Relaxed structures from a DFT study of the aqueous cleavage of the Ge-Ge bond of Ge(GeH3)(OH)2-GeH3 (a cluster model of germanium) by HF with acetic acid; 3 further explicit waters, its parts already together

They can include metastable forms and fragments. Learned potentials proposed many of the starting structures.

The reactants' complex (2 C, 1 F, 3 Ge, 19 H and 7 O atoms, singlet), relaxed in B3LYP-D4 in a continuum of water:
32
pbc="F F F"
O -1.565 0.426 -1.39
Ge 0.101 -0.296 -1.648
O 1.053 0.259 -0.176
Ge 1.12 0.746 -3.614
Ge -0.164 -2.71 -1.381
F -1.275 2.378 2.124
C 1.041 -2.889 3.437
C 0.575 -1.886 2.422
O -0.616 -1.702 2.161
O 1.551 -1.239 1.825
O -2.068 0.351 1.215
O -1.257 3.107 -1.857
O 0.528 2.923 0.24
H -1.933 0.387 0.221
H 0.97 1.233 -0.021
H 1.554 2.18 -3.259
H 2.353 -0.075 -4.035
H 0.103 0.778 -4.769
H -0.146 -3.373 -2.769
H -1.51 -2.991 -0.691
H 0.993 -3.258 -0.53
H -1.484 -0.389 1.527
H 1.527 -3.723 2.906
H 0.194 -3.271 4.02
H 1.793 -2.437 4.099
H -2.001 3.664 -1.584
H -1.642 1.433 1.708
H 1.245 -0.621 1.063
H -0.596 3.186 -1.129
H -1.56 1.391 -1.617
H 1.195 3.58 0.489
H -0.081 2.838 1.014

The products' complex (2 C, 1 F, 3 Ge, 19 H and 7 O atoms, singlet), relaxed in B3LYP-D4 in a continuum of water:
32
pbc="F F F"
O -1.693 -0.188 0.766
Ge -1.949 1.305 -0.199
O -0.367 2.145 -0.252
Ge -3.11 1.158 -2.342
Ge 2.156 -1.798 0.197
F -2.86 2.26 1.016
C 1.885 0.544 3.969
C 0.959 0.708 2.8
O 1.044 1.641 2.001
O 0.055 -0.246 2.704
O -0.186 -1.121 -3.025
O 0.989 1.307 -2.503
O -1.435 -2.259 -0.892
H -0.569 -0.145 1.911
H 0.154 1.947 0.571
H -3.509 -0.309 -2.52
H -2.118 1.626 -3.41
H -4.331 2.08 -2.244
H 1.388 -0.535 -0.203
H 2.93 -2.338 -1.02
H 1.174 -2.875 0.69
H -1.592 -0.994 0.176
H 1.301 0.425 4.894
H 2.473 -0.377 3.829
H 2.56 1.404 4.051
H 3.149 -1.464 1.325
H 0.257 -0.258 -2.828
H 0.52 -1.695 -3.357
H 0.568 1.637 -1.672
H 1.92 1.17 -2.273
H -0.949 -1.866 -1.663
H -0.812 -2.888 -0.498

An intermediate (2 C, 1 F, 3 Ge, 19 H and 7 O atoms, singlet), relaxed in B3LYP-D4 in a continuum of water:
32
pbc="F F F"
O 0.285 -0.289 0.929
Ge 0.297 -1.407 -0.552
O -1.186 0.021 -1.336
Ge -1.417 -3.148 -0.516
Ge 1.862 -0.657 -2.271
F 1.618 -2.556 0.298
C 1.266 4.274 -0.383
C 0.674 2.896 -0.346
O 1.107 2.158 0.654
O -0.139 2.491 -1.179
O -2.069 -0.166 2.313
O 2.118 -1.467 2.676
O -3.514 -0.084 0.014
H 0.924 -0.603 1.613
H -2.064 -0.001 -0.865
H -2.535 -2.84 -1.527
H -2.005 -3.218 0.905
H -0.756 -4.494 -0.865
H 2.869 0.301 -1.606
H 2.615 -1.88 -2.826
H 1.134 0.068 -3.415
H -0.838 0.947 -1.245
H 2.356 4.192 -0.52
H 1.094 4.776 0.581
H 0.831 4.86 -1.2
H 0.718 1.216 0.672
H -2.148 -0.997 2.805
H -1.203 -0.232 1.838
H 2.974 -1.013 2.713
H 2.165 -2.038 1.878
H -3.929 -0.945 -0.15
H -3.102 -0.162 0.913

An intermediate (2 C, 1 F, 3 Ge, 19 H and 7 O atoms, singlet), relaxed in B3LYP-D4 in a continuum of water:
32
pbc="F F F"
O 1.335 -1.427 0.698
Ge -0.426 -1.476 1.102
O -1.153 -0.01 0.352
Ge -1.616 -3.589 0.821
Ge 1.413 -3.072 -2.169
F -0.364 -0.902 2.788
C -0.738 4.213 2.689
C -0.367 2.958 1.958
O 0.802 2.581 1.833
O -1.395 2.3 1.473
O 2.082 0.987 0.246
O -0.796 -0.132 -2.341
O 1.412 1.457 -2.161
H 1.501 -1.976 -0.137
H 1.514 1.562 0.858
H -2.921 -3.469 1.617
H -0.696 -4.687 1.365
H -1.859 -3.722 -0.685
H 1.016 -4.602 -2.398
H 2.463 -3.012 -3.372
H 0.19 -2.515 -3.059
H 1.81 1.204 -0.73
H -1.381 3.955 3.546
H 0.158 4.739 3.037
H -1.326 4.863 2.023
H -1.518 0.063 -2.958
H 1.823 0.009 0.424
H -1.09 -0.024 -0.639
H -0.468 -1.025 -2.589
H -1.163 1.418 1.023
H 1.178 2.387 -2.304
H 0.577 0.944 -2.309
